Relaxed point defects in Cu2CdGeTe3Se (Cm)

Each is one defect in a periodic cell, named by the atoms that it adds and removes. Nearby atoms may have rearranged, and its site needn't be the most stable one. Unless it was free, the lattice is the bulk crystal's, which may come from another functional.

One interstitial Se atom (Cd6Cu12Ge6Se7Te18, charge -2), relaxed in r2SCAN+rVV10:
49
Lattice="-4.2197 -8.5692 5.8391 4.2197 -8.5692 -5.8391 8.6083 -4.2846 5.8458" pbc="T T T"
Se 3.939 -8.631 -4.563
Te 6.297 -10.736 -1.535
Te 2.146 -6.513 -1.495
Te 2.113 -10.606 -1.438
Te 2.412 -15.725 -0.188
Cu 4.289 -6.296 -0.094
Cu 4.249 -10.757 -0.045
Cu 8.26 -10.663 0.064
Cu 4.652 -14.814 0.435
Te 0.272 -4.305 1.064
Te 0.168 -12.869 1.224
Te 8.549 -12.913 1.239
Se -0.061 -8.612 1.178
Te 4.424 -8.523 1.194
Se 4.165 -4.275 1.191
Se 8.404 -8.624 1.258
Te 4.827 -17.229 1.42
Se 4.248 -12.683 1.379
Cd 2.179 -17.073 2.499
Cd 2.031 -8.596 2.71
Ge 2.275 -4.255 2.741
Ge 10.683 -12.867 2.784
Ge 2.25 -12.838 2.792
Ge 6.517 -8.615 2.78
Ge -2.004 -8.184 2.849
Ge 7.168 -17.422 2.972
Cd 6.352 -13.023 2.974
Te 2.2 -14.937 4.337
Te 6.485 -6.526 4.34
Te 2.126 -10.818 4.423
Te 6.501 -10.637 4.439
Te -2.084 -10.499 4.35
Te 2.11 -6.291 4.37
Te 6.517 -15.332 4.514
Te 6.137 -19.387 4.55
Cu 4.3 -6.423 5.62
Cu 4.282 -15.233 5.739
Cu 4.308 -10.664 5.726
Cu 8.6 -6.287 5.738
Cu 8.42 -19.464 5.763
Cu 8.624 -14.929 5.819
Cu 8.65 -10.89 5.775
Cu -0.009 -10.757 5.835
Se 4.349 -8.493 6.747
Te 4.503 -12.961 6.893
Cd 6.549 -8.291 8.297
Cd 2.219 -12.853 8.451
Cd 6.417 -17.02 8.627
Se 5.071 -10.104 9.49

One interstitial Se atom (Cd6Cu12Ge6Se7Te18), loosely relaxed in r2SCAN+rVV10:
49
Lattice="-4.2197 -8.5692 5.8391 4.2197 -8.5692 -5.8391 8.6083 -4.2846 5.8458" pbc="T T T"
Se 4.162 -8.406 -4.455
Cd 6.346 -8.614 -2.937
Ge 2.253 -8.493 -2.941
Te 2.16 -10.579 -1.375
Te 6.389 -10.878 -1.273
Te 2.117 -6.498 -1.286
Cu 0.051 -15.044 -0.024
Cu 4.28 -14.978 0.041
Cu 4.218 -10.861 0.076
Cu 8.541 -10.667 0.09
Cu 4.269 -6.315 0.111
Se -0.103 -8.624 1.235
Te 4.414 -17.205 1.281
Se 4.083 -12.924 1.251
Te 8.8 -12.923 1.312
Te 0.141 -12.833 1.251
Te 4.432 -8.598 1.254
Se 8.458 -8.628 1.333
Se 4.274 -4.278 1.339
Se 0.854 -5.555 2.185
Cd 6.316 -13.007 2.677
Ge 2.226 -12.858 2.836
Ge 6.529 -8.618 2.825
Ge -1.967 -8.53 2.784
Ge 6.507 -17.225 2.866
Cd 2.084 -8.443 2.852
Ge 2.655 -4.444 3.159
Te 6.269 -10.758 4.315
Te 2.089 -10.808 4.447
Te -2.042 -6.491 4.432
Te 6.355 -6.504 4.41
Te 6.459 -19.214 4.538
Te 6.454 -15.173 4.459
Te 2.159 -14.877 4.509
Te -2.131 -10.508 4.469
Te 2.422 -6.442 4.876
Cu 8.415 -10.995 5.607
Cu 8.496 -5.835 5.659
Cu 4.31 -15.223 5.837
Cu 8.603 -14.918 5.811
Cu 4.205 -10.709 5.824
Cu -0.018 -10.855 5.87
Cu 4.528 -6.73 6.189
Te 8.217 -8.293 6.383
Te 4.567 -12.946 7.029
Se 4.206 -8.803 7.261
Cd 2.288 -12.783 8.593
Cd 6.494 -8.483 8.583
Cd 6.423 -17.102 8.708

One interstitial Se atom (Cd6Cu12Ge6Se7Te18, charge -1, atomic moments summing to 0.7 μB), loosely relaxed in r2SCAN+rVV10:
49
Lattice="-4.2197 -8.5692 5.8391 4.2197 -8.5692 -5.8391 8.6083 -4.2846 5.8458" pbc="T T T"
Se 4.029 -8.596 -4.567
Te 6.278 -10.764 -1.483
Te 2.14 -6.532 -1.451
Te 2.069 -10.56 -1.369
Te 2.407 -15.701 -0.446
Cu 4.278 -6.3 -0.065
Cu 4.216 -10.774 -0.016
Cu 8.271 -10.665 0.063
Cu 4.603 -14.799 0.35
Te 0.259 -4.292 1.096
Te 0.219 -12.882 1.177
Te 8.633 -12.902 1.243
Se 8.394 -8.612 1.239
Te 4.432 -8.531 1.211
Se 4.155 -4.268 1.205
Se -0.107 -8.55 1.263
Te 4.767 -17.206 1.368
Se 4.244 -12.716 1.38
Cd 2.203 -17.123 2.557
Cd 2.059 -8.584 2.749
Ge 10.76 -12.864 2.804
Ge 2.262 -12.844 2.805
Ge 6.529 -8.6 2.791
Ge 2.273 -4.245 2.756
Ge 7.083 -17.396 2.93
Cd 6.392 -13.013 2.938
Ge -2.048 -8.403 2.884
Te -2.084 -10.671 4.321
Te 2.178 -14.939 4.351
Te 2.128 -10.822 4.435
Te 6.49 -10.634 4.431
Te 6.524 -6.52 4.36
Te 2.151 -6.277 4.377
Te 6.142 -19.362 4.536
Te 6.496 -15.313 4.502
Cu 4.337 -6.409 5.623
Cu 8.433 -19.453 5.707
Cu 4.304 -10.614 5.735
Cu 4.271 -15.19 5.76
Cu 8.627 -10.866 5.792
Cu -0.022 -10.765 5.821
Cu 8.642 -6.278 5.768
Cu 8.558 -14.877 5.895
Se 4.333 -8.464 6.762
Te 4.497 -12.918 6.898
Cd 6.544 -8.219 8.344
Cd 6.438 -17.158 8.535
Cd 2.195 -12.86 8.476
Se 5.097 -10.109 9.395
